Relaxed structures from a DFT study of the Σ3 (552)/(112)[1-10] asymmetric tilt grain boundary in CsCl-type IrAl

They can include metastable forms and reference structures, such as a clean host or a free molecule. Learned potentials proposed many of the starting structures, and made any amorphous part.

One form of the boundary (60 Al and 60 Ir atoms), relaxed in r2SCAN:
120
Lattice="4.2336 0 0 0 15.5552 0.0029 0 -6.4556 25.516" pbc="T T T"
Ir 1.058 10.946 0.14
Al 1.058 3.132 0.275
Al 3.175 9.527 0.609
Ir 3.175 1.71 0.676
Al 1.058 0.28 1.041
Ir 1.058 8.077 1.019
Al 3.175 6.638 1.446
Ir 3.175 14.414 1.378
Al 1.058 13.016 1.71
Ir 1.058 5.205 1.822
Ir 3.175 11.533 2.12
Al 3.175 3.7 2.293
Al 1.058 10.112 2.644
Ir 1.058 2.265 2.679
Ir 3.175 8.684 3.06
Al 3.175 0.832 3.23
Ir 1.058 -0.595 3.448
Al 1.058 7.241 3.501
Ir 3.175 5.788 3.821
Ir 1.058 12.219 4.028
Al 1.058 4.351 4.161
Al 3.175 13.748 4.487
Al 3.175 10.839 4.596
Ir 3.175 2.891 4.685
Ir 1.058 9.275 5.17
Al 1.058 1.156 5.509
Al 3.175 7.686 5.497
Ir 1.058 6.379 5.895
Ir 1.058 -1.475 6.148
Al 1.058 11.546 6.307
Ir 1.058 3.567 6.404
Al 3.175 4.951 6.801
Al 3.175 -0.526 7.183
Al 3.175 9.795 7.189
Ir 3.175 1.961 7.343
Ir 3.175 12.327 7.396
Al 1.058 7.838 8.152
Ir 1.058 0.196 8.549
Ir 1.058 5.296 8.524
Ir 1.058 10.517 8.515
Al 1.058 13.219 8.546
Al 1.058 2.709 8.646
Al 3.175 6.236 9.533
Ir 3.175 8.8 9.549
Al 3.175 1.067 9.722
Al 3.175 11.435 9.719
Ir 3.175 -1.496 9.777
Ir 3.175 3.622 9.817
Ir 1.058 7.131 10.836
Al 1.058 4.535 10.933
Al 1.058 9.681 10.878
Al 1.058 -0.633 10.955
Ir 1.058 1.914 11.035
Ir 1.058 12.312 10.952
Al 3.175 8.001 12.027
Ir 3.175 5.422 12.122
Ir 3.175 10.59 12.121
Al 3.175 -2.354 12.158
Ir 3.175 0.233 12.224
Al 3.175 2.813 12.214
Al 1.058 6.291 13.304
Ir 1.058 8.872 13.293
Ir 1.058 -1.486 13.396
Ir 1.058 3.682 13.395
Al 1.058 11.459 13.359
Al 1.058 1.103 13.491
Ir 3.175 7.191 14.482
Ir 3.175 -3.207 14.565
Al 3.175 -0.577 14.639
Al 3.175 4.57 14.584
Al 3.175 9.737 14.563
Ir 3.175 1.973 14.682
Ir 1.058 5.482 15.7
Ir 1.058 10.6 15.74
Al 1.058 -2.33 15.798
Al 1.058 8.037 15.796
Ir 1.058 0.304 15.969
Al 1.058 2.868 15.984
Al 3.175 6.396 16.871
Al 3.175 -4.114 16.971
Ir 3.175 -1.412 17.002
Ir 3.175 3.809 16.993
Ir 3.175 8.908 16.968
Al 3.175 1.267 17.365
Ir 1.058 -3.222 18.122
Ir 1.058 7.143 18.174
Al 1.058 -0.69 18.328
Al 1.058 9.631 18.334
Al 1.058 4.153 18.717
Ir 3.175 5.538 19.113
Al 3.175 -2.442 19.211
Ir 3.175 10.58 19.369
Ir 3.175 2.726 19.622
Al 1.058 1.419 20.02
Al 3.175 7.949 20.008
Ir 3.175 -0.17 20.347
Ir 1.058 6.213 20.832
Al 1.058 -1.735 20.921
Al 1.058 -4.644 21.03
Al 3.175 4.754 21.356
Ir 3.175 -3.115 21.49
Ir 1.058 3.316 21.697
Al 3.175 1.864 22.016
Ir 3.175 9.7 22.07
Al 1.058 8.273 22.287
Ir 1.058 0.421 22.457
Ir 3.175 6.839 22.838
Al 3.175 -1.008 22.874
Al 1.058 5.405 23.224
Ir 1.058 -2.429 23.397
Ir 3.175 3.899 23.695
Al 3.175 -3.912 23.807
Ir 1.058 -5.309 24.139
Al 1.058 2.466 24.072
Ir 3.175 1.027 24.498
Al 3.175 8.824 24.477
Ir 1.058 7.394 24.841
Al 1.058 -0.423 24.908
Al 3.175 5.972 25.242
Ir 3.175 -1.842 25.377

One form of the boundary (64 Al and 64 Ir atoms), relaxed in r2SCAN:
128
Lattice="4.2336 0 0 0 15.5552 -0.0037 0 -7.2031 26.9392" pbc="T T T"
Al 1.058 3.179 0.115
Ir 1.058 10.943 0.251
Ir 3.175 1.732 0.574
Al 3.175 9.519 0.658
Al 1.058 0.267 1.025
Ir 1.058 8.071 1.013
Al 3.175 6.651 1.375
Ir 3.175 14.391 1.45
Ir 1.058 5.198 1.773
Al 1.058 12.957 1.912
Al 3.175 3.757 2.178
Ir 3.175 11.522 2.289
Ir 1.058 2.33 2.532
Al 1.058 10.104 2.72
Ir 3.175 8.639 3.034
Al 3.175 0.809 3.054
Ir 1.058 -0.607 3.465
Al 1.058 7.221 3.457
Ir 3.175 5.801 3.751
Al 1.058 4.358 4.262
Ir 1.058 12.119 4.323
Al 3.175 13.523 4.324
Ir 3.175 2.92 4.551
Al 1.058 1.545 4.83
Al 3.175 10.679 4.878
Ir 1.058 9.213 5.049
Al 3.175 7.816 5.545
Ir 3.175 0.128 5.563
Ir 1.058 6.366 5.839
Al 3.175 4.948 6.012
Ir 1.058 3.352 6.727
Al 1.058 11.051 6.726
Ir 1.058 13.605 6.754
Al 1.058 0.58 7.021
Al 3.175 9.306 7.83
Al 3.175 -1.127 7.871
Ir 3.175 6.636 7.884
Ir 3.175 11.854 7.938
Ir 3.175 1.519 8.102
Al 3.175 4.009 8.215
Al 1.058 7.597 8.861
Ir 1.058 10.152 9.149
Al 1.058 12.764 9.145
Al 1.058 2.412 9.224
Ir 1.058 -0.218 9.306
Ir 1.058 4.992 9.253
Ir 3.175 8.469 10.331
Al 3.175 11.072 10.341
Ir 3.175 -1.901 10.446
Al 3.175 5.908 10.363
Al 3.175 0.664 10.471
Ir 3.175 3.246 10.531
Al 1.058 9.343 11.547
Al 1.058 4.166 11.643
Ir 1.058 6.768 11.574
Ir 1.058 11.946 11.642
Al 1.058 -1.052 11.705
Ir 1.058 1.542 11.711
Ir 3.175 5.035 12.843
Al 3.175 7.639 12.774
Ir 3.175 10.219 12.797
Al 3.175 -2.75 12.871
Ir 3.175 -0.167 12.932
Al 3.175 2.41 12.939
Al 1.058 5.936 13.998
Ir 1.058 8.513 14.006
Ir 1.058 -1.873 14.141
Ir 1.058 3.311 14.094
Al 1.058 11.096 14.066
Al 1.058 0.706 14.163
Ir 3.175 6.803 15.226
Al 3.175 9.398 15.232
Ir 3.175 -3.6 15.296
Al 3.175 4.18 15.295
Al 3.175 -0.997 15.391
Ir 3.175 1.578 15.364
Ir 1.058 5.1 16.407
Al 1.058 7.681 16.466
Ir 1.058 10.246 16.491
Al 1.058 -2.727 16.597
Ir 1.058 -0.123 16.606
Al 1.058 2.438 16.575
Ir 3.175 8.564 17.631
Ir 3.175 3.353 17.684
Al 3.175 5.933 17.714
Al 3.175 -4.418 17.793
Ir 3.175 -1.806 17.789
Al 3.175 0.749 18.077
Al 1.058 4.337 18.722
Ir 1.058 6.827 18.836
Ir 1.058 -3.508 19
Al 1.058 -0.96 19.108
Ir 1.058 1.709 19.054
Al 1.058 9.473 19.066
Al 3.175 7.766 19.917
Ir 3.175 -5.259 20.184
Al 3.175 -2.706 20.212
Ir 3.175 4.994 20.211
Al 1.058 3.397 20.926
Ir 3.175 1.98 21.099
Al 1.058 0.53 21.393
Ir 1.058 8.217 21.375
Ir 3.175 -0.868 21.888
Al 1.058 -2.333 22.059
Al 3.175 6.801 22.107
Ir 1.058 5.426 22.386
Al 1.058 -5.177 22.613
Ir 3.175 -3.773 22.615
Al 3.175 3.988 22.675
Ir 1.058 2.545 23.187
Al 3.175 1.125 23.48
Ir 3.175 8.953 23.472
Ir 1.058 -0.293 23.904
Al 1.058 7.537 23.883
Al 3.175 -1.758 24.218
Ir 3.175 6.015 24.405
Ir 1.058 -3.176 24.649
Al 1.058 4.588 24.759
Al 3.175 -4.611 25.026
Ir 3.175 3.148 25.165
Ir 1.058 -6.046 25.487
Al 1.058 1.695 25.562
Ir 3.175 0.274 25.924
Al 3.175 8.079 25.913
Al 1.058 -1.173 26.279
Ir 1.058 6.613 26.364
Ir 3.175 -2.597 26.687
Al 3.175 5.167 26.822

One form of the boundary (60 Al and 60 Ir atoms), relaxed in r2SCAN:
120
Lattice="4.2336 0 0 0 15.5552 0.0073 0 -6.2828 25.5685" pbc="T T T"
Ir 1.058 10.973 0.086
Al 1.058 3.124 0.325
Al 3.175 9.551 0.526
Ir 3.175 1.711 0.71
Ir 1.058 8.079 0.986
Al 1.058 0.292 1.064
Ir 3.175 14.418 1.355
Al 3.175 6.611 1.47
Al 1.058 13.028 1.697
Ir 1.058 5.166 1.901
Ir 3.175 11.556 2.075
Al 3.175 3.707 2.358
Al 1.058 10.15 2.539
Ir 1.058 2.291 2.757
Ir 3.175 8.689 2.93
Al 3.175 0.815 3.224
Al 1.058 7.205 3.441
Ir 1.058 -0.592 3.454
Ir 3.175 5.753 3.867
Ir 1.058 12.234 4.02
Al 1.058 4.318 4.494
Al 3.175 13.735 4.471
Al 3.175 10.833 4.58
Ir 3.175 2.887 4.776
Ir 1.058 9.354 4.899
Al 3.175 7.873 5.274
Al 1.058 1.213 5.544
Ir 1.058 6.463 5.836
Ir 1.058 -1.505 6.129
Al 1.058 11.447 6.318
Al 3.175 4.675 6.768
Al 3.175 -0.564 7.164
Ir 3.175 1.991 7.217
Al 3.175 9.693 7.28
Ir 3.175 12.303 7.398
Ir 3.175 7.1 7.545
Al 1.058 2.919 8.304
Al 1.058 8.052 8.423
Ir 1.058 0.293 8.479
Ir 1.058 5.423 8.498
Al 1.058 13.268 8.529
Ir 1.058 10.6 8.626
Al 3.175 1.167 9.643
Ir 3.175 -1.419 9.737
Ir 3.175 3.713 9.687
Al 3.175 6.268 9.817
Ir 3.175 8.919 9.816
Al 3.175 11.515 9.769
Al 1.058 -0.534 10.898
Ir 1.058 2.036 10.904
Al 1.058 4.61 10.885
Ir 1.058 7.203 11.014
Al 1.058 9.778 11.008
Ir 1.058 12.417 10.988
Ir 3.175 0.328 12.131
Al 3.175 2.917 12.113
Al 3.175 -2.266 12.16
Ir 3.175 5.488 12.214
Al 3.175 8.073 12.223
Ir 3.175 10.676 12.207
Al 1.058 1.212 13.348
Ir 1.058 -1.391 13.365
Ir 1.058 3.796 13.358
Ir 1.058 8.956 13.44
Al 1.058 11.55 13.412
Al 1.058 6.367 13.458
Ir 3.175 -3.133 14.583
Al 3.175 -0.494 14.563
Ir 3.175 2.081 14.557
Al 3.175 4.674 14.686
Ir 3.175 7.249 14.667
Al 3.175 9.818 14.673
Al 1.058 -2.23 15.803
Ir 1.058 0.365 15.755
Al 1.058 3.016 15.754
Ir 1.058 10.703 15.834
Ir 1.058 5.572 15.885
Al 1.058 8.117 15.929
Ir 3.175 -1.315 16.946
Al 3.175 -3.984 17.043
Al 3.175 1.232 17.148
Ir 3.175 3.861 17.073
Ir 3.175 8.991 17.093
Al 3.175 6.366 17.268
Ir 1.058 2.184 18.027
Ir 1.058 -3.019 18.174
Al 1.058 -0.408 18.292
Ir 1.058 7.294 18.354
Al 1.058 9.848 18.407
Al 1.058 4.609 18.803
Al 3.175 -2.163 19.253
Ir 3.175 -4.766 19.435
Ir 3.175 2.821 19.736
Al 3.175 8.071 20.027
Al 1.058 1.411 20.297
Ir 3.175 -0.07 20.673
Ir 1.058 6.397 20.796
Al 1.058 -1.548 20.991
Al 1.058 -4.45 21.1
Al 3.175 4.966 21.078
Ir 3.175 -2.95 21.552
Ir 1.058 3.531 21.705
Al 3.175 2.08 22.131
Ir 3.175 9.876 22.117
Al 1.058 8.469 22.348
Ir 1.058 0.595 22.642
Ir 3.175 6.993 22.814
Al 3.175 -0.865 23.033
Al 1.058 5.577 23.213
Ir 1.058 -2.271 23.496
Ir 3.175 4.119 23.67
Al 3.175 -3.743 23.874
Al 1.058 2.673 24.102
Ir 1.058 -5.134 24.216
Al 3.175 8.992 24.508
Ir 3.175 1.205 24.586
Ir 1.058 7.574 24.861
Al 1.058 -0.267 25.045
Al 3.175 6.16 25.246
Ir 3.175 -1.689 25.486

One form of the boundary (134 Al and 134 Ir atoms), relaxed in r2SCAN:
268
Lattice="8.4672 0 0.0006 0 15.5552 0.0037 -2.1206 3.8504 28.384" pbc="T T T"
Al 1.054 3.127 0.199
Al 5.297 3.133 0.207
Ir 1.056 10.984 0.206
Ir 5.294 10.982 0.221
Ir 3.175 1.705 0.576
Ir 7.409 1.711 0.601
Al 3.171 9.541 0.568
Al 7.412 9.527 0.612
Al 1.054 0.3 1.017
Al 5.296 0.305 1.029
Ir 1.057 8.072 0.984
Ir 5.294 8.072 0.993
Al 3.172 6.599 1.41
Al 7.412 6.602 1.441
Ir 3.173 14.424 1.449
Ir 7.411 14.433 1.465
Ir 1.048 5.148 1.799
Ir 5.303 5.147 1.812
Al 1.056 13.008 1.855
Al 5.295 13.009 1.867
Al 3.173 3.72 2.206
Ir 3.175 11.567 2.246
Al 7.411 3.703 2.301
Ir 7.409 11.569 2.254
Ir 1.056 2.285 2.618
Ir 5.295 2.288 2.621
Al 1.05 10.108 2.614
Al 5.302 10.108 2.625
Ir 3.175 8.675 2.926
Ir 7.409 8.644 3.001
Al 3.175 0.869 3.094
Al 7.41 0.9 3.173
Al 1.043 7.166 3.391
Al 5.308 7.167 3.397
Ir 1.058 15.02 3.472
Ir 5.293 15.02 3.474
Ir 3.175 5.733 3.764
Ir 7.409 5.731 3.835
Al 3.175 13.557 3.962
Al 7.41 13.607 3.998
Ir 1.055 12.138 4.282
Ir 5.296 12.139 4.286
Al 1.043 4.284 4.396
Al 5.309 4.282 4.406
Ir 3.176 2.895 4.554
Ir 7.41 2.914 4.718
Al 3.175 10.705 4.691
Al 7.41 10.712 4.68
Ir 1.05 9.216 4.929
Ir 5.3 9.216 4.934
Al 3.175 7.83 5.213
Al 1.039 1.579 5.445
Al 5.314 1.579 5.448
Al 7.41 7.683 5.531
Ir 3.176 15.568 5.512
Ir 7.409 15.613 5.598
Ir 1.082 6.383 5.756
Ir 5.269 6.383 5.758
Al 1.051 14.206 5.841
Al 5.301 14.208 5.842
Ir 3.176 12.689 6.482
Ir 7.408 12.711 6.479
Al 3.173 4.637 6.566
Al 7.41 4.814 6.597
Al 1.069 11.028 6.651
Al 5.282 11.028 6.655
Ir 7.41 9.737 6.944
Ir 3.175 9.728 6.981
Ir 3.174 2.17 7.1
Ir 3.175 7.013 7.427
Al 0.878 8.162 7.829
Al 5.473 8.161 7.83
Ir 1.11 15.763 7.874
Ir 5.237 15.764 7.876
Al 1.019 2.887 8.089
Al 5.329 2.887 8.09
Ir 1.067 5.376 8.243
Ir 5.282 5.375 8.243
Al 1.06 13.198 8.161
Al 5.288 13.198 8.162
Al 7.408 16.619 8.893
Al 7.408 11.281 9.036
Al 3.174 11.293 9.054
Ir 7.408 14.031 9.202
Ir 7.408 3.592 9.332
Al 7.408 6.196 9.297
Ir 3.174 13.989 9.254
Al 3.173 16.558 9.254
Ir 3.174 3.635 9.477
Ir 3.174 8.719 9.479
Ir 7.408 8.671 9.483
Al 3.174 6.125 9.613
Al 1.062 9.674 10.429
Al 5.286 9.673 10.429
Ir 1.049 12.238 10.44
Ir 5.299 12.238 10.44
Al 1.042 14.9 10.399
Al 5.306 14.9 10.4
Ir 1.037 1.891 10.513
Ir 5.311 1.891 10.514
Al 1.031 4.486 10.596
Al 5.317 4.486 10.596
Ir 1.051 7.045 10.69
Ir 5.298 7.045 10.69
Al 3.174 13.129 11.637
Al 7.408 13.147 11.616
Al 7.408 2.771 11.726
Ir 3.174 10.566 11.733
Ir 7.408 10.568 11.727
Ir 3.174 15.732 11.689
Ir 7.408 15.738 11.669
Al 3.174 2.749 11.764
Al 3.174 7.947 11.835
Al 7.408 7.942 11.841
Ir 3.174 5.326 11.926
Ir 7.408 5.349 11.859
Al 1.057 11.419 12.91
Al 5.291 11.419 12.91
Ir 1.056 14.025 12.892
Ir 5.292 14.025 12.892
Al 1.047 16.609 12.925
Al 5.301 16.609 12.925
Ir 1.05 3.627 13.027
Ir 5.298 3.627 13.027
Ir 1.056 8.84 13.007
Ir 5.292 8.84 13.007
Al 1.051 6.233 13.055
Al 5.297 6.233 13.055
Ir 3.174 12.308 14.112
Ir 7.408 12.309 14.107
Al 3.174 14.906 14.093
Al 7.408 14.903 14.108
Ir -1.059 1.929 14.192
Ir 3.174 1.929 14.192
Al -1.059 9.706 14.192
Al 3.174 9.706 14.192
Al -1.059 4.509 14.275
Al 3.174 4.506 14.29
Ir -1.059 7.104 14.276
Ir 3.174 7.105 14.272
Al 1.051 13.18 15.329
Al 5.297 13.18 15.329
Ir 1.056 10.573 15.376
Ir 5.292 10.573 15.376
Ir 1.05 15.786 15.357
Ir 5.298 15.786 15.357
Al 1.047 2.803 15.458
Al 5.302 2.803 15.458
Ir 1.056 5.387 15.491
Ir 5.293 5.387 15.491
Al 1.057 7.993 15.473
Al 5.292 7.993 15.473
Al -1.059 11.471 16.542
Al 3.174 11.466 16.548
Ir -1.059 14.063 16.524
Ir 3.174 14.087 16.458
Al 3.175 16.664 16.619
Ir -1.059 3.675 16.715
Ir 3.175 3.68 16.694
Al 3.175 6.283 16.746
Ir -1.059 8.844 16.656
Ir 3.175 8.847 16.65
Al -1.059 16.641 16.657
Al -1.059 6.265 16.767
Ir 1.051 12.368 17.694
Ir 5.298 12.367 17.693
Al 1.031 14.926 17.787
Al 5.318 14.926 17.788
Ir 1.049 7.174 17.943
Ir 5.3 7.174 17.944
Ir 1.038 17.521 17.87
Ir 5.311 17.521 17.87
Al 1.043 4.513 17.983
Al 5.307 4.512 17.984
Al 1.063 9.739 17.955
Al 5.286 9.739 17.954
Al 3.175 13.287 18.77
Ir -1.059 10.741 18.9
Ir 3.175 10.693 18.905
Ir 3.175 15.777 18.906
Al 3.175 2.855 19.129
Ir 3.175 5.423 19.129
Al -1.059 13.216 19.086
Ir -1.059 15.82 19.052
Ir -1.059 5.382 19.182
Al -1.06 8.131 19.347
Al 3.175 8.119 19.329
Al -1.059 2.794 19.49
Ir 1.067 14.037 20.14
Ir 5.282 14.037 20.141
Al 1.061 6.214 20.221
Al 5.288 6.215 20.222
Al 1.02 16.525 20.293
Al 5.329 16.525 20.294
Ir 1.111 3.648 20.507
Ir 5.239 3.649 20.509
Al 0.876 11.251 20.553
Al 5.471 11.25 20.554
Ir 3.174 12.399 20.956
Ir 3.174 17.242 21.283
Ir -1.061 9.675 21.439
Ir 3.174 9.685 21.402
Al 1.067 8.385 21.728
Al 5.28 8.384 21.732
Al -1.062 14.599 21.786
Al 3.175 14.775 21.817
Ir -1.06 6.702 21.904
Ir 3.173 6.724 21.901
Al 1.048 5.205 22.541
Al 5.298 5.206 22.543
Ir 1.08 13.029 22.625
Ir 5.266 13.029 22.627
Ir -1.06 3.799 22.785
Ir 3.172 3.845 22.871
Al -1.061 11.73 22.852
Al 1.035 17.833 22.936
Al 5.31 17.833 22.938
Al 3.174 11.582 23.17
Ir 1.048 10.196 23.45
Ir 5.298 10.196 23.455
Al -1.061 8.7 23.703
Al 3.174 8.707 23.693
Ir -1.061 16.498 23.665
Ir 3.173 16.517 23.829
Al 1.04 15.13 23.978
Al 5.305 15.129 23.988
Ir 1.053 7.274 24.097
Ir 5.293 7.274 24.102
Al -1.061 5.805 24.385
Al 3.174 5.855 24.422
Ir -1.061 13.682 24.548
Ir 3.173 13.68 24.62
Ir 1.056 4.392 24.91
Ir 5.291 4.393 24.911
Al 1.04 12.245 24.986
Al 5.306 12.246 24.992
Al -1.061 18.512 25.21
Al 3.174 18.543 25.289
Ir -1.061 10.769 25.382
Ir 3.173 10.738 25.457
Al 1.047 9.305 25.758
Al 5.299 9.304 25.77
Ir 1.053 17.125 25.762
Ir 5.293 17.127 25.765
Ir -1.061 7.843 26.129
Ir 3.174 7.845 26.137
Al -1.062 15.709 26.082
Al 3.176 15.692 26.177
Al 1.054 6.403 26.516
Al 5.293 6.404 26.528
Ir 1.045 14.266 26.571
Ir 5.301 14.264 26.584
Ir -1.062 4.979 26.918
Ir 3.176 4.988 26.935
Al -1.063 12.811 26.942
Al 3.176 12.813 26.973
Ir 1.055 11.34 27.39
Ir 5.292 11.34 27.399
Al 1.052 19.107 27.355
Al 5.294 19.113 27.366
Al -1.064 9.885 27.771
Al 3.178 9.871 27.815
Ir -1.061 17.702 27.782
Ir 3.174 17.707 27.807
Ir 1.055 8.43 28.162
Ir 5.293 8.429 28.177
Al 1.052 16.279 28.177
Al 5.295 16.285 28.184

One form of the boundary (65 Al and 65 Ir atoms), relaxed in r2SCAN:
130
Lattice="4.2336 0 0 0 15.5552 0.0073 2.1168 7.2149 27.4576" pbc="T T T"
Al 0 0 0
Al 2.117 6.341 0.393
Ir 2.117 14.116 0.429
Ir 4.234 4.899 0.771
Al 4.234 12.673 0.862
Al 2.117 3.466 1.191
Ir 2.117 11.238 1.242
Ir 4.234 2.023 1.583
Al 4.234 9.796 1.667
Al 2.117 0.587 2.04
Ir 2.117 8.356 2.031
Al 4.234 6.927 2.433
Ir 4.234 14.703 2.435
Ir 2.117 5.479 2.793
Al 2.117 13.249 2.913
Al 4.234 4.047 3.234
Ir 4.234 11.807 3.285
Ir 2.117 2.614 3.586
Al 2.117 10.397 3.68
Al 4.234 1.178 4.082
Ir 4.234 8.918 4.054
Ir 2.117 15.299 4.451
Al 2.117 7.468 4.583
Ir 4.234 6.079 4.815
Al 4.234 13.891 4.893
Ir 2.117 12.415 5.292
Al 2.117 4.695 5.391
Ir 4.234 3.258 5.592
Al 2.117 1.807 6.028
Ir 2.117 9.549 6.01
Al 4.234 10.933 6.02
Al 4.234 8.062 6.549
Ir 4.234 15.937 6.453
Al 2.117 14.354 7.147
Al 4.234 5.26 7.167
Ir 4.234 13.081 7.201
Al 2.117 3.519 8.164
Ir 2.117 11.291 8.248
Ir 2.117 6.089 8.348
Al 2.117 8.741 8.317
Ir 2.117 16.522 8.334
Al 4.234 17.394 9.292
Al 4.234 7.035 9.419
Al 4.234 12.156 9.45
Ir 4.234 14.782 9.441
Ir 4.234 4.393 9.52
Ir 4.234 9.563 9.508
Al 2.117 10.503 10.645
Al 2.117 15.61 10.632
Al 2.117 5.298 10.697
Ir 2.117 7.891 10.722
Ir 2.117 13.051 10.68
Ir 2.117 18.268 10.694
Al 4.234 13.964 11.818
Al 4.234 3.579 11.898
Ir 4.234 6.198 11.936
Al 4.234 8.789 11.903
Ir 4.234 11.362 11.929
Ir 4.234 16.56 11.883
Ir 2.117 4.471 13.128
Ir 2.117 9.65 13.135
Al 2.117 12.255 13.081
Ir 2.117 14.834 13.092
Al 2.117 17.422 13.089
Al 2.117 7.069 13.156
Ir 4.234 13.133 14.319
Al 4.234 15.714 14.298
Ir 4.234 18.312 14.326
Al 4.234 5.361 14.366
Ir 4.234 7.949 14.362
Al 4.234 10.528 14.373
Ir 2.117 11.421 15.526
Ir 2.117 16.585 15.518
Ir 2.117 6.223 15.572
Al 2.117 8.819 15.636
Al 2.117 13.994 15.552
Al 2.117 19.204 15.556
Ir 4.234 14.892 16.732
Ir 4.234 4.515 16.76
Al 4.234 7.173 16.822
Ir 4.234 9.732 16.774
Al 4.234 12.279 16.809
Al 4.234 17.485 16.757
Ir 2.117 13.22 17.947
Ir 2.117 18.39 17.934
Ir 2.117 8.001 18.013
Al 2.117 10.627 18.004
Al 2.117 15.748 18.036
Al 2.117 5.389 18.162
Ir 4.234 6.261 19.12
Al 4.234 14.042 19.138
Ir 4.234 16.694 19.106
Ir 4.234 11.492 19.206
Al 4.234 19.264 19.291
Al 4.234 8.429 20.307
Ir 2.117 9.702 20.253
Al 2.117 17.523 20.288
Al 2.117 14.721 20.905
Ir 2.117 6.846 21.001
Al 2.117 11.85 21.434
Ir 4.234 13.234 21.444
Al 4.234 20.976 21.427
Ir 2.117 19.525 21.862
Al 4.234 18.088 22.063
Ir 4.234 10.368 22.163
Al 2.117 8.892 22.561
Ir 2.117 16.703 22.64
Al 4.234 15.315 22.872
Ir 4.234 7.484 23.004
Ir 2.117 13.865 23.4
Al 2.117 21.605 23.372
Al 4.234 12.386 23.775
Ir 4.234 20.169 23.868
Ir 2.117 10.976 24.169
Al 2.117 18.736 24.22
Al 4.234 9.534 24.541
Ir 4.234 17.304 24.661
Ir 2.117 8.08 25.019
Al 2.117 15.856 25.021
Ir 4.234 14.427 25.423
Al 4.234 22.196 25.414
Al 2.117 12.987 25.787
Ir 2.117 20.76 25.871
Ir 4.234 11.545 26.212
Al 4.234 19.317 26.263
Al 2.117 10.11 26.592
Ir 2.117 17.884 26.683
Ir 4.234 8.667 27.025
Al 4.234 16.442 27.062
Ir 2.117 14.992 27.458
